Relaxed structures from a DFT study of the Ti adatom on Si/Ti-terminated FeB-type TiSi(010)

They can include metastable forms and reference structures, such as a clean host or a free molecule. Learned potentials proposed many of the starting structures, and made any amorphous part.

A slab (Si96Ti97), relaxed in r2SCAN with the first 96 atoms held:
193
Lattice="9.9791 -13.0126 0 9.9791 13.0126 0 0 0 24" pbc="T T F"
Ti 10.619 -11.868 6.5
Si 9.257 -9.473 6.5
Ti 6.844 -8.615 6.5
Ti 11.834 -8.615 6.5
Si 8.207 -6.22 6.5
Si 13.196 -6.22 6.5
Ti 5.63 -5.362 6.5
Ti 10.619 -5.362 6.5
Ti 15.609 -5.362 6.5
Si 4.267 -2.967 6.5
Si 9.257 -2.967 6.5
Si 14.246 -2.967 6.5
Ti 1.854 -2.109 6.5
Ti 6.844 -2.109 6.5
Ti 11.834 -2.109 6.5
Ti 16.823 -2.109 6.5
Si 3.217 0.286 6.5
Si 8.207 0.286 6.5
Si 13.196 0.286 6.5
Si 18.186 0.286 6.5
Ti 5.63 1.144 6.5
Ti 10.619 1.144 6.5
Ti 15.609 1.144 6.5
Si 4.267 3.539 6.5
Si 9.257 3.539 6.5
Si 14.246 3.539 6.5
Ti 6.844 4.398 6.5
Ti 11.834 4.398 6.5
Si 8.207 6.792 6.5
Si 13.196 6.792 6.5
Ti 10.619 7.651 6.5
Si 9.257 10.046 6.5
Si 10.701 -10.046 8.316
Ti 9.339 -7.651 8.316
Si 6.762 -6.792 8.316
Si 11.752 -6.792 8.316
Ti 8.124 -4.398 8.316
Ti 13.114 -4.398 8.316
Si 5.712 -3.539 8.316
Si 10.701 -3.539 8.316
Si 15.691 -3.539 8.316
Ti 4.349 -1.145 8.316
Ti 9.339 -1.145 8.316
Ti 14.328 -1.145 8.316
Si 1.773 -0.286 8.316
Si 6.762 -0.286 8.316
Si 11.752 -0.286 8.316
Si 16.741 -0.286 8.316
Ti 3.135 2.109 8.316
Ti 8.124 2.109 8.316
Ti 13.114 2.109 8.316
Ti 18.104 2.109 8.316
Si 5.712 2.967 8.316
Si 10.701 2.967 8.316
Si 15.691 2.967 8.316
Ti 4.349 5.362 8.316
Ti 9.339 5.362 8.316
Ti 14.328 5.362 8.316
Si 6.762 6.22 8.316
Si 11.752 6.22 8.316
Ti 8.124 8.615 8.316
Ti 13.114 8.615 8.316
Si 10.701 9.473 8.316
Ti 9.339 11.868 8.316
Ti 10.619 -11.868 10.131
Si 9.257 -9.473 10.131
Ti 6.844 -8.615 10.131
Ti 11.834 -8.615 10.131
Si 8.207 -6.22 10.131
Si 13.196 -6.22 10.131
Ti 5.63 -5.362 10.131
Ti 10.619 -5.362 10.131
Ti 15.609 -5.362 10.131
Si 4.267 -2.967 10.131
Si 9.257 -2.967 10.131
Si 14.246 -2.967 10.131
Ti 1.854 -2.109 10.131
Ti 6.844 -2.109 10.131
Ti 11.834 -2.109 10.131
Ti 16.823 -2.109 10.131
Si 3.217 0.286 10.131
Si 8.207 0.286 10.131
Si 13.196 0.286 10.131
Si 18.186 0.286 10.131
Ti 5.63 1.144 10.131
Ti 10.619 1.144 10.131
Ti 15.609 1.144 10.131
Si 4.267 3.539 10.131
Si 9.257 3.539 10.131
Si 14.246 3.539 10.131
Ti 6.844 4.398 10.131
Ti 11.834 4.398 10.131
Si 8.207 6.792 10.131
Si 13.196 6.792 10.131
Ti 10.619 7.651 10.131
Si 9.257 10.046 10.131
Si 10.688 -10.036 11.946
Ti 13.114 -4.416 11.948
Si 10.704 -3.54 11.949
Si 15.693 -3.545 11.947
Ti 9.335 -1.154 11.949
Ti 14.32 -1.149 11.945
Si 1.799 -0.304 11.931
Si 6.762 -0.29 11.946
Si 11.741 -0.287 11.945
Si 16.724 -0.285 11.937
Ti 3.136 2.114 11.94
Ti 8.129 2.103 11.947
Ti 13.109 2.102 11.945
Ti 18.098 2.118 11.949
Si 5.728 2.97 11.931
Si 10.706 2.97 11.947
Ti 4.351 5.368 11.933
Ti 14.324 5.366 11.95
Ti 9.344 11.875 11.944
Ti 9.329 -7.688 11.978
Si 6.762 -6.797 11.965
Si 11.746 -6.797 11.955
Ti 8.126 -4.417 11.965
Si 5.713 -3.539 11.957
Ti 4.354 -1.143 11.953
Si 15.686 2.972 11.95
Ti 9.331 5.362 11.955
Si 6.754 6.233 11.95
Si 11.743 6.233 11.953
Ti 8.131 8.619 11.959
Ti 13.113 8.618 11.953
Si 10.704 9.496 11.969
Ti 10.582 -11.916 13.649
Si 9.266 -2.977 13.747
Si 14.258 -2.972 13.733
Si 8.19 0.28 13.741
Si 13.165 0.278 13.741
Si 18.13 0.287 13.722
Si 4.33 3.549 13.715
Si 9.275 3.536 13.738
Si 14.235 3.548 13.736
Si 13.178 6.804 13.748
Ti 6.866 -8.631 13.808
Ti 11.85 -8.628 13.789
Si 8.211 -6.274 13.784
Si 13.185 -6.25 13.757
Ti 10.592 -5.354 13.804
Ti 15.585 -5.356 13.823
Ti 5.621 -5.347 13.83
Si 4.274 -2.953 13.755
Ti 6.856 -2.097 13.816
Ti 11.846 -2.096 13.804
Ti 16.82 -2.103 13.788
Si 3.2 0.331 13.758
Ti 5.637 1.159 13.778
Ti 10.595 1.155 13.807
Ti 15.563 1.154 13.802
Ti 6.881 4.417 13.777
Ti 11.836 4.424 13.807
Si 8.177 6.798 13.756
Ti 10.59 7.683 13.826
Si 9.26 10.08 13.773
Si 9.352 -9.578 13.88
Ti 1.866 -2.037 13.865
Ti 8.039 -4.392 15.418
Ti 13.058 -4.367 15.394
Ti 4.402 -1.088 15.416
Ti 9.401 -1.124 15.415
Ti 14.396 -1.124 15.407
Ti 8.06 2.131 15.41
Ti 12.999 2.132 15.4
Ti 17.866 2.134 15.41
Ti 9.398 5.384 15.412
Ti 14.393 5.397 15.419
Ti 8.039 8.641 15.428
Ti 13.024 8.654 15.418
Ti 9.425 11.986 15.416
Ti 9.477 -7.712 15.495
Ti 3.136 2.254 15.471
Ti 4.282 5.301 15.517
Si 5.623 3.033 15.642
Si 6.946 -6.79 15.701
Si 11.823 -6.577 15.73
Si 5.528 -3.48 15.694
Si 10.527 -3.489 15.677
Si 15.521 -3.49 15.675
Si 11.91 -0.254 15.678
Si 16.894 -0.287 15.668
Si 6.921 -0.238 15.676
Si 1.869 -0.046 15.735
Si 10.523 3.019 15.679
Si 15.429 3.013 15.686
Si 6.903 6.234 15.686
Si 11.912 6.277 15.681
Si 10.52 9.566 15.702
Ti 10.507 -10.698 16.029
Si 11.915 -8.731 16.495

A slab (Si96Ti97), relaxed in r2SCAN with the first 96 atoms held:
193
Lattice="9.9791 -13.0126 0 9.9791 13.0126 0 0 0 24" pbc="T T F"
Ti 10.619 -11.868 6.5
Si 9.257 -9.473 6.5
Ti 6.844 -8.615 6.5
Ti 11.834 -8.615 6.5
Si 8.207 -6.22 6.5
Si 13.196 -6.22 6.5
Ti 5.63 -5.362 6.5
Ti 10.619 -5.362 6.5
Ti 15.609 -5.362 6.5
Si 4.267 -2.967 6.5
Si 9.257 -2.967 6.5
Si 14.246 -2.967 6.5
Ti 1.854 -2.109 6.5
Ti 6.844 -2.109 6.5
Ti 11.834 -2.109 6.5
Ti 16.823 -2.109 6.5
Si 3.217 0.286 6.5
Si 8.207 0.286 6.5
Si 13.196 0.286 6.5
Si 18.186 0.286 6.5
Ti 5.63 1.144 6.5
Ti 10.619 1.144 6.5
Ti 15.609 1.144 6.5
Si 4.267 3.539 6.5
Si 9.257 3.539 6.5
Si 14.246 3.539 6.5
Ti 6.844 4.398 6.5
Ti 11.834 4.398 6.5
Si 8.207 6.792 6.5
Si 13.196 6.792 6.5
Ti 10.619 7.651 6.5
Si 9.257 10.046 6.5
Si 10.701 -10.046 8.316
Ti 9.339 -7.651 8.316
Si 6.762 -6.792 8.316
Si 11.752 -6.792 8.316
Ti 8.124 -4.398 8.316
Ti 13.114 -4.398 8.316
Si 5.712 -3.539 8.316
Si 10.701 -3.539 8.316
Si 15.691 -3.539 8.316
Ti 4.349 -1.145 8.316
Ti 9.339 -1.145 8.316
Ti 14.328 -1.145 8.316
Si 1.773 -0.286 8.316
Si 6.762 -0.286 8.316
Si 11.752 -0.286 8.316
Si 16.741 -0.286 8.316
Ti 3.135 2.109 8.316
Ti 8.124 2.109 8.316
Ti 13.114 2.109 8.316
Ti 18.104 2.109 8.316
Si 5.712 2.967 8.316
Si 10.701 2.967 8.316
Si 15.691 2.967 8.316
Ti 4.349 5.362 8.316
Ti 9.339 5.362 8.316
Ti 14.328 5.362 8.316
Si 6.762 6.22 8.316
Si 11.752 6.22 8.316
Ti 8.124 8.615 8.316
Ti 13.114 8.615 8.316
Si 10.701 9.473 8.316
Ti 9.339 11.868 8.316
Ti 10.619 -11.868 10.131
Si 9.257 -9.473 10.131
Ti 6.844 -8.615 10.131
Ti 11.834 -8.615 10.131
Si 8.207 -6.22 10.131
Si 13.196 -6.22 10.131
Ti 5.63 -5.362 10.131
Ti 10.619 -5.362 10.131
Ti 15.609 -5.362 10.131
Si 4.267 -2.967 10.131
Si 9.257 -2.967 10.131
Si 14.246 -2.967 10.131
Ti 1.854 -2.109 10.131
Ti 6.844 -2.109 10.131
Ti 11.834 -2.109 10.131
Ti 16.823 -2.109 10.131
Si 3.217 0.286 10.131
Si 8.207 0.286 10.131
Si 13.196 0.286 10.131
Si 18.186 0.286 10.131
Ti 5.63 1.144 10.131
Ti 10.619 1.144 10.131
Ti 15.609 1.144 10.131
Si 4.267 3.539 10.131
Si 9.257 3.539 10.131
Si 14.246 3.539 10.131
Ti 6.844 4.398 10.131
Ti 11.834 4.398 10.131
Si 8.207 6.792 10.131
Si 13.196 6.792 10.131
Ti 10.619 7.651 10.131
Si 9.257 10.046 10.131
Si 10.707 -10.046 11.946
Ti 9.336 -7.654 11.937
Si 6.753 -6.794 11.946
Si 11.747 -6.789 11.946
Ti 8.126 -4.401 11.946
Ti 13.117 -4.404 11.948
Si 5.719 -3.539 11.945
Si 10.707 -3.539 11.949
Ti 9.339 -1.149 11.948
Si 6.762 -0.286 11.948
Si 16.733 -0.284 11.945
Ti 3.143 2.103 11.941
Ti 8.127 2.104 11.95
Ti 18.104 2.113 11.944
Ti 13.114 8.612 11.948
Ti 9.339 11.867 11.945
Si 15.693 -3.54 11.95
Ti 4.347 -1.146 11.953
Ti 14.327 -1.149 11.951
Si 1.774 -0.28 11.954
Si 11.748 -0.285 11.95
Ti 13.117 2.104 11.952
Si 5.716 2.968 11.951
Si 10.706 2.97 11.951
Si 15.696 2.967 11.953
Ti 4.347 5.352 11.956
Ti 9.335 5.358 11.951
Ti 14.324 5.356 11.952
Si 6.756 6.22 11.951
Si 11.745 6.223 11.952
Ti 8.127 8.613 11.953
Si 10.698 9.475 11.95
Si 9.281 -9.463 13.735
Si 8.184 -6.223 13.734
Si 13.177 -6.226 13.745
Si 4.296 -2.979 13.738
Si 9.273 -2.971 13.743
Si 14.258 -2.97 13.746
Si 8.199 0.284 13.743
Si 13.179 0.281 13.745
Si 18.151 0.287 13.729
Si 9.269 3.537 13.746
Si 14.264 3.533 13.749
Si 8.187 6.792 13.745
Si 13.179 6.791 13.747
Ti 10.619 -11.838 13.823
Ti 6.853 -8.61 13.813
Ti 11.859 -8.605 13.791
Ti 5.612 -5.352 13.804
Ti 10.599 -5.351 13.808
Ti 15.586 -5.353 13.813
Ti 1.892 -2.107 13.786
Ti 6.863 -2.096 13.809
Ti 11.85 -2.099 13.811
Ti 16.822 -2.098 13.803
Si 3.203 0.295 13.755
Ti 5.632 1.148 13.8
Ti 10.606 1.158 13.812
Ti 15.584 1.155 13.81
Si 4.28 3.507 13.758
Ti 6.854 4.407 13.818
Ti 11.851 4.411 13.816
Ti 10.596 7.666 13.814
Si 9.275 10.067 13.759
Ti 9.393 -7.61 15.397
Ti 8.047 -4.376 15.408
Ti 13.037 -4.378 15.414
Ti 4.45 -1.123 15.391
Ti 9.424 -1.121 15.412
Ti 14.419 -1.113 15.414
Ti 3.009 2.121 15.445
Ti 8.047 2.132 15.416
Ti 13.035 2.13 15.417
Ti 18.128 2.133 15.442
Ti 4.423 5.37 15.412
Ti 9.412 5.389 15.413
Ti 14.403 5.381 15.417
Ti 8.056 8.643 15.409
Ti 13.043 8.645 15.413
Ti 9.421 11.932 15.43
Si 10.623 -9.889 15.714
Si 11.917 -6.763 15.675
Si 6.924 -6.749 15.676
Si 5.546 -3.502 15.68
Si 10.527 -3.501 15.681
Si 15.516 -3.501 15.681
Si 1.935 -0.373 15.746
Si 6.949 -0.247 15.683
Si 11.932 -0.248 15.684
Si 16.907 -0.229 15.684
Si 5.534 2.987 15.69
Si 10.526 3.011 15.684
Si 15.513 2.995 15.69
Si 6.933 6.266 15.687
Si 11.924 6.27 15.684
Si 10.551 9.539 15.684
Ti 10.285 -11.979 16.895

A slab (Si96Ti97), relaxed in r2SCAN with the first 96 atoms held:
193
Lattice="9.9791 -13.0126 0 9.9791 13.0126 0 0 0 24" pbc="T T F"
Ti 10.619 -11.868 6.5
Si 9.257 -9.473 6.5
Ti 6.844 -8.615 6.5
Ti 11.834 -8.615 6.5
Si 8.207 -6.22 6.5
Si 13.196 -6.22 6.5
Ti 5.63 -5.362 6.5
Ti 10.619 -5.362 6.5
Ti 15.609 -5.362 6.5
Si 4.267 -2.967 6.5
Si 9.257 -2.967 6.5
Si 14.246 -2.967 6.5
Ti 1.854 -2.109 6.5
Ti 6.844 -2.109 6.5
Ti 11.834 -2.109 6.5
Ti 16.823 -2.109 6.5
Si 3.217 0.286 6.5
Si 8.207 0.286 6.5
Si 13.196 0.286 6.5
Si 18.186 0.286 6.5
Ti 5.63 1.144 6.5
Ti 10.619 1.144 6.5
Ti 15.609 1.144 6.5
Si 4.267 3.539 6.5
Si 9.257 3.539 6.5
Si 14.246 3.539 6.5
Ti 6.844 4.398 6.5
Ti 11.834 4.398 6.5
Si 8.207 6.792 6.5
Si 13.196 6.792 6.5
Ti 10.619 7.651 6.5
Si 9.257 10.046 6.5
Si 10.701 -10.046 8.316
Ti 9.339 -7.651 8.316
Si 6.762 -6.792 8.316
Si 11.752 -6.792 8.316
Ti 8.124 -4.398 8.316
Ti 13.114 -4.398 8.316
Si 5.712 -3.539 8.316
Si 10.701 -3.539 8.316
Si 15.691 -3.539 8.316
Ti 4.349 -1.145 8.316
Ti 9.339 -1.145 8.316
Ti 14.328 -1.145 8.316
Si 1.773 -0.286 8.316
Si 6.762 -0.286 8.316
Si 11.752 -0.286 8.316
Si 16.741 -0.286 8.316
Ti 3.135 2.109 8.316
Ti 8.124 2.109 8.316
Ti 13.114 2.109 8.316
Ti 18.104 2.109 8.316
Si 5.712 2.967 8.316
Si 10.701 2.967 8.316
Si 15.691 2.967 8.316
Ti 4.349 5.362 8.316
Ti 9.339 5.362 8.316
Ti 14.328 5.362 8.316
Si 6.762 6.22 8.316
Si 11.752 6.22 8.316
Ti 8.124 8.615 8.316
Ti 13.114 8.615 8.316
Si 10.701 9.473 8.316
Ti 9.339 11.868 8.316
Ti 10.619 -11.868 10.131
Si 9.257 -9.473 10.131
Ti 6.844 -8.615 10.131
Ti 11.834 -8.615 10.131
Si 8.207 -6.22 10.131
Si 13.196 -6.22 10.131
Ti 5.63 -5.362 10.131
Ti 10.619 -5.362 10.131
Ti 15.609 -5.362 10.131
Si 4.267 -2.967 10.131
Si 9.257 -2.967 10.131
Si 14.246 -2.967 10.131
Ti 1.854 -2.109 10.131
Ti 6.844 -2.109 10.131
Ti 11.834 -2.109 10.131
Ti 16.823 -2.109 10.131
Si 3.217 0.286 10.131
Si 8.207 0.286 10.131
Si 13.196 0.286 10.131
Si 18.186 0.286 10.131
Ti 5.63 1.144 10.131
Ti 10.619 1.144 10.131
Ti 15.609 1.144 10.131
Si 4.267 3.539 10.131
Si 9.257 3.539 10.131
Si 14.246 3.539 10.131
Ti 6.844 4.398 10.131
Ti 11.834 4.398 10.131
Si 8.207 6.792 10.131
Si 13.196 6.792 10.131
Ti 10.619 7.651 10.131
Si 9.257 10.046 10.131
Ti 9.331 -7.656 11.94
Si 11.746 -6.792 11.946
Ti 13.117 -4.401 11.937
Si 10.706 -3.536 11.946
Si 15.7 -3.541 11.946
Ti 9.336 -1.15 11.947
Ti 14.327 -1.148 11.946
Si 11.746 -0.285 11.949
Si 16.734 -0.286 11.945
Ti 3.135 2.108 11.945
Ti 13.114 2.104 11.948
Si 5.721 2.969 11.944
Si 15.691 2.967 11.948
Ti 4.349 5.366 11.944
Ti 14.326 5.358 11.949
Ti 9.34 11.866 11.948
Si 10.7 -10.039 11.954
Si 6.758 -6.792 11.951
Ti 8.127 -4.407 11.956
Si 5.717 -3.539 11.951
Ti 4.347 -1.146 11.953
Si 1.777 -0.284 11.951
Si 6.76 -0.287 11.95
Ti 8.126 2.104 11.951
Ti 18.106 2.107 11.953
Si 10.706 2.968 11.95
Ti 9.335 5.357 11.952
Si 6.757 6.22 11.953
Si 11.747 6.223 11.951
Ti 8.129 8.609 11.953
Ti 13.118 8.611 11.951
Si 10.708 9.476 11.952
Si 13.172 -6.21 13.735
Si 4.287 -2.967 13.746
Si 9.276 -2.973 13.745
Si 14.269 -2.97 13.734
Si 8.195 0.283 13.746
Si 13.181 0.283 13.743
Si 18.157 0.274 13.739
Si 4.304 3.539 13.728
Si 9.274 3.534 13.745
Si 14.255 3.537 13.743
Si 8.19 6.786 13.749
Si 13.184 6.791 13.746
Si 9.274 10.044 13.747
Ti 10.582 -11.866 13.786
Si 9.271 -9.464 13.755
Ti 6.842 -8.611 13.801
Ti 11.835 -8.585 13.823
Si 8.194 -6.253 13.758
Ti 5.62 -5.353 13.818
Ti 10.594 -5.352 13.791
Ti 15.6 -5.357 13.814
Ti 1.878 -2.093 13.814
Ti 6.867 -2.1 13.813
Ti 11.854 -2.098 13.808
Ti 16.841 -2.099 13.804
Si 3.199 0.308 13.76
Ti 5.631 1.155 13.802
Ti 10.603 1.155 13.811
Ti 15.59 1.157 13.809
Ti 6.87 4.408 13.81
Ti 11.848 4.411 13.812
Ti 10.602 7.664 13.816
Ti 9.464 -7.638 15.445
Ti 8.051 -4.389 15.412
Ti 13.061 -4.358 15.397
Ti 4.418 -1.117 15.409
Ti 9.416 -1.125 15.414
Ti 14.406 -1.123 15.408
Ti 8.034 2.14 15.414
Ti 13.029 2.132 15.412
Ti 18.003 2.13 15.391
Ti 3.053 2.175 15.431
Ti 4.324 5.383 15.442
Ti 9.419 5.383 15.418
Ti 14.406 5.385 15.416
Ti 8.05 8.634 15.417
Ti 13.042 8.642 15.413
Ti 9.41 11.899 15.413
Si 10.539 -10.132 15.746
Si 6.94 -6.772 15.69
Si 11.83 -6.636 15.713
Si 5.542 -3.494 15.687
Si 10.537 -3.51 15.676
Si 15.529 -3.495 15.676
Si 1.923 -0.22 15.685
Si 6.937 -0.248 15.681
Si 11.926 -0.248 15.681
Si 16.907 -0.249 15.68
Si 5.547 3.023 15.684
Si 10.522 3.005 15.684
Si 15.504 3.006 15.683
Si 6.94 6.248 15.69
Si 11.927 6.264 15.684
Si 10.53 9.523 15.683
Ti 12.168 -8.725 16.896
